Relaxed structures: Fm-3m NaBr(100) on F-43m AgI(100)

5 cells of NaBr(100) on 4 of AgI(100), with [031] along [01-1]; the film is strained by −1.1% and −1.1% in the plane and +0.7% along its normal. The learned potential PET-MAD placed the film on the substrate, for up to three pairs of terminations. DFT then relaxed up to 6 Å on each side of the interface, with the rest of the substrate held and the rest of the film rigid, and the same atoms of each slab alone.

The interface (24 Ag, 35 Br, 24 I and 35 Na atoms), relaxed in r2SCAN+rVV10:
118
Lattice="0 9.2098 0 -9.2098 0 0 0 0 51.2" pbc="T T F"
I -0.005 2.928 6.825
I -4.61 7.533 6.825
I -4.616 2.31 6.995
I -0.011 6.915 6.995
Ag -0.034 0.338 7.499
Ag -4.639 4.943 7.499
Ag -7.055 2.163 8.48
Ag -2.179 2.174 8.476
Ag -6.784 6.778 8.476
Ag -2.45 6.768 8.48
I -2.315 4.547 10.204
I -6.898 4.552 10.202
I -6.92 9.152 10.204
I -2.293 9.157 10.202
Ag -4.605 0 11.849
Ag 0 0 11.849
Ag -4.605 4.605 11.849
Ag 0 4.605 11.849
I -4.605 2.302 13.477
I 0 2.302 13.477
I -4.605 6.907 13.477
I 0 6.907 13.477
Ag -6.907 2.302 15.105
Ag -2.302 2.302 15.105
Ag -6.907 6.907 15.105
Ag -2.302 6.907 15.105
I -6.907 0 16.733
I -2.302 0 16.733
I -6.907 4.605 16.733
I -2.302 4.605 16.733
Ag -4.605 0 18.361
Ag 0 0 18.361
Ag -4.605 4.605 18.361
Ag 0 4.605 18.361
I -9.095 2.307 19.967
I -4.517 2.288 20.015
I -4.714 6.922 19.965
I -0.094 6.893 20.046
Ag -6.8 1.809 21.648
Ag -2.191 2.711 21.633
Ag -7 6.498 21.683
Ag -2.436 7.346 21.67
I -3.184 4.962 23.143
I -1.499 0.403 23.186
I -7.196 4.144 23.25
I -6.563 8.78 23.337
Ag -0.645 4.13 23.651
Ag -3.921 8.508 23.864
Br -4.768 2.261 26.407
Br -3.046 7.789 26.437
Na -2.043 1.389 26.524
Na -7.474 3.267 26.527
Br -1.065 4.178 26.474
Na -3.949 5.019 26.476
Br -8.544 0.558 26.619
Br -6.651 6.055 26.591
Na -0.161 7.009 26.564
Na -5.857 8.801 26.647
Br -3.877 5.092 29.441
Na -8.514 0.512 29.521
Br -2.074 1.412 29.467
Na -4.816 2.344 29.453
Br -7.571 3.268 29.488
Na -1.116 4.172 29.509
Na -6.656 6.025 29.502
Br -0.241 6.945 29.475
Na -2.992 7.863 29.513
Br -5.734 8.795 29.526
Br -8.506 0.505 32.453
Na -2.059 1.426 32.453
Br -4.822 2.347 32.453
Na -7.585 3.268 32.453
Br -1.138 4.189 32.453
Na -3.901 5.11 32.453
Br -6.664 6.031 32.453
Na -0.217 6.952 32.453
Br -2.98 7.873 32.453
Na -5.743 8.794 32.453
Na -8.506 0.505 35.417
Br -2.059 1.426 35.417
Na -4.822 2.347 35.417
Br -7.585 3.268 35.417
Na -1.138 4.189 35.417
Br -3.901 5.11 35.417
Na -6.664 6.031 35.417
Br -0.217 6.952 35.417
Na -2.98 7.873 35.417
Br -5.743 8.794 35.417
Br -8.506 0.505 38.382
Na -2.059 1.426 38.382
Br -4.822 2.347 38.382
Na -7.585 3.268 38.382
Br -1.138 4.189 38.382
Na -3.901 5.11 38.382
Br -6.664 6.031 38.382
Na -0.217 6.952 38.382
Br -2.98 7.873 38.382
Na -5.743 8.794 38.382
Br -2.056 1.423 41.328
Br -7.582 3.265 41.328
Br -3.898 5.107 41.328
Br -0.214 6.949 41.328
Br -5.74 8.791 41.328
Na -8.495 0.507 41.364
Na -4.811 2.349 41.364
Na -1.128 4.191 41.364
Na -6.653 6.033 41.364
Na -2.97 7.875 41.364
Na -2.053 1.423 44.236
Na -7.579 3.265 44.236
Na -3.895 5.107 44.236
Na -0.211 6.949 44.236
Na -5.737 8.791 44.236
Br -8.501 0.5 44.375
Br -4.817 2.341 44.375
Br -1.133 4.184 44.375
Br -6.659 6.025 44.375
Br -2.975 7.867 44.375

The strained slab of Fm-3m NaBr(100) alone (35 Br and 35 Na atoms), relaxed in r2SCAN+rVV10:
70
Lattice="0 9.2098 0 -9.2098 0 0 0 0 32" pbc="T T F"
Br -8.493 0.501 7.046
Br -4.809 2.343 7.047
Br -1.124 4.186 7.046
Br -6.652 6.028 7.049
Br -2.967 7.869 7.048
Na -2.043 1.424 7.188
Na -7.569 3.267 7.187
Na -3.887 5.106 7.189
Na -0.203 6.951 7.187
Na -5.728 8.793 7.189
Na -8.499 0.503 10.046
Na -4.815 2.345 10.05
Na -1.132 4.186 10.044
Na -6.657 6.029 10.047
Na -2.976 7.871 10.044
Br -2.054 1.424 10.087
Br -7.579 3.264 10.088
Br -3.897 5.106 10.088
Br -0.214 6.949 10.09
Br -5.737 8.791 10.089
Br -8.506 0.505 13.032
Na -2.059 1.426 13.032
Br -4.822 2.347 13.032
Na -7.585 3.268 13.032
Br -1.138 4.189 13.032
Na -3.901 5.11 13.032
Br -6.664 6.031 13.032
Na -0.217 6.952 13.032
Br -2.98 7.873 13.032
Na -5.743 8.794 13.032
Na -8.506 0.505 15.996
Br -2.059 1.426 15.996
Na -4.822 2.347 15.996
Br -7.585 3.268 15.996
Na -1.138 4.189 15.996
Br -3.901 5.11 15.996
Na -6.664 6.031 15.996
Br -0.217 6.952 15.996
Na -2.98 7.873 15.996
Br -5.743 8.794 15.996
Br -8.506 0.505 18.961
Na -2.059 1.426 18.961
Br -4.822 2.347 18.961
Na -7.585 3.268 18.961
Br -1.138 4.189 18.961
Na -3.901 5.11 18.961
Br -6.664 6.031 18.961
Na -0.217 6.952 18.961
Br -2.98 7.873 18.961
Na -5.743 8.794 18.961
Na -8.495 0.507 21.943
Br -2.056 1.423 21.907
Na -4.811 2.349 21.943
Br -7.582 3.265 21.907
Na -1.128 4.191 21.943
Br -3.898 5.107 21.907
Na -6.653 6.033 21.943
Br -0.214 6.949 21.907
Na -2.97 7.875 21.943
Br -5.74 8.791 21.907
Na -2.053 1.423 24.816
Na -7.579 3.265 24.816
Na -3.895 5.107 24.816
Na -0.211 6.949 24.816
Na -5.737 8.791 24.816
Br -8.501 0.5 24.954
Br -4.817 2.341 24.954
Br -1.133 4.184 24.954
Br -6.659 6.025 24.954
Br -2.975 7.867 24.954

The interface (24 Ag, 35 Br, 24 I and 35 Na atoms), relaxed in r2SCAN+rVV10:
118
Lattice="0 9.2098 0 -9.2098 0 0 0 0 56" pbc="T T F"
I -4.606 2.317 7.297
I -0.002 6.922 7.297
Ag -6.093 2.304 9.545
Ag -3.118 2.318 9.546
Ag -7.723 6.923 9.546
Ag -1.488 6.909 9.545
I -2.306 0.01 10.947
I -6.911 4.615 10.947
I -6.908 0.013 10.962
I -2.303 4.618 10.962
Ag -0.009 0.016 12.629
Ag -9.203 4.588 12.63
Ag -4.614 4.621 12.629
Ag -4.598 9.193 12.63
I -4.605 2.302 14.253
I 0 2.302 14.253
I -4.605 6.907 14.253
I 0 6.907 14.253
Ag -6.907 2.302 15.881
Ag -2.302 2.302 15.881
Ag -6.907 6.907 15.881
Ag -2.302 6.907 15.881
I -6.907 0 17.509
I -2.302 0 17.509
I -6.907 4.605 17.509
I -2.302 4.605 17.509
Ag -4.605 0 19.137
Ag 0 0 19.137
Ag -4.605 4.605 19.137
Ag 0 4.605 19.137
I -4.605 2.302 20.765
I 0 2.302 20.765
I -4.605 6.907 20.765
I 0 6.907 20.765
Ag -6.918 2.344 22.396
Ag -2.337 2.38 22.396
Ag -2.319 6.73 22.369
Ag -6.945 6.773 22.403
I -2.192 9.154 23.883
I -6.78 9.177 23.963
I -6.678 4.557 24.159
I -2.071 4.576 24.154
Ag -9.013 0.684 25.348
Ag -4.335 8.444 25.401
Ag -8.787 3.58 25.58
Ag -4.203 5.515 25.57
I -0.753 2.06 27.462
I -5.146 7.059 27.55
Br -0.912 6.903 30.738
Br -2.779 1.369 30.805
Br -4.6 5.02 30.849
Na -3.684 7.795 30.838
Br -6.461 8.757 30.837
Na -0.001 0.473 30.881
Br -8.265 3.246 30.87
Na -1.826 4.145 30.925
Na -7.362 5.99 30.939
Na -5.533 2.285 30.952
Br -0.004 0.449 33.824
Na -2.76 1.369 33.782
Na -8.284 3.209 33.804
Br -1.837 4.135 33.841
Na -4.599 5.054 33.8
Br -7.367 5.982 33.849
Na -0.928 6.903 33.755
Br -3.684 7.816 33.808
Na -6.447 8.741 33.798
Br -5.521 2.289 33.858
Na -0.003 0.448 36.782
Br -2.766 1.369 36.782
Na -5.529 2.29 36.782
Br -8.292 3.211 36.782
Na -1.845 4.132 36.782
Br -4.608 5.053 36.782
Na -7.371 5.974 36.782
Br -0.924 6.895 36.782
Na -3.687 7.816 36.782
Br -6.45 8.737 36.782
Br -0.003 0.448 39.746
Na -2.766 1.369 39.746
Br -5.529 2.29 39.746
Na -8.292 3.211 39.746
Br -1.845 4.132 39.746
Na -4.608 5.053 39.746
Br -7.371 5.974 39.746
Na -0.924 6.895 39.746
Br -3.687 7.816 39.746
Na -6.45 8.737 39.746
Na -0.003 0.448 42.71
Br -2.766 1.369 42.71
Na -5.529 2.29 42.71
Br -8.292 3.211 42.71
Na -1.845 4.132 42.71
Br -4.608 5.053 42.71
Na -7.371 5.974 42.71
Br -0.924 6.895 42.71
Na -3.687 7.816 42.71
Br -6.45 8.737 42.71
Br 0 0.445 45.656
Na -2.755 1.371 45.693
Br -5.526 2.287 45.656
Na -8.281 3.213 45.693
Br -1.842 4.129 45.656
Na -4.597 5.055 45.693
Br -7.368 5.971 45.656
Na -0.913 6.897 45.693
Br -3.684 7.813 45.656
Na -6.439 8.739 45.693
Na -9.206 0.445 48.565
Na -5.522 2.287 48.565
Na -1.838 4.129 48.565
Na -7.364 5.971 48.565
Na -3.68 7.813 48.565
Br -2.761 1.363 48.703
Br -8.286 3.205 48.703
Br -4.603 5.047 48.703
Br -0.919 6.889 48.703
Br -6.444 8.731 48.703
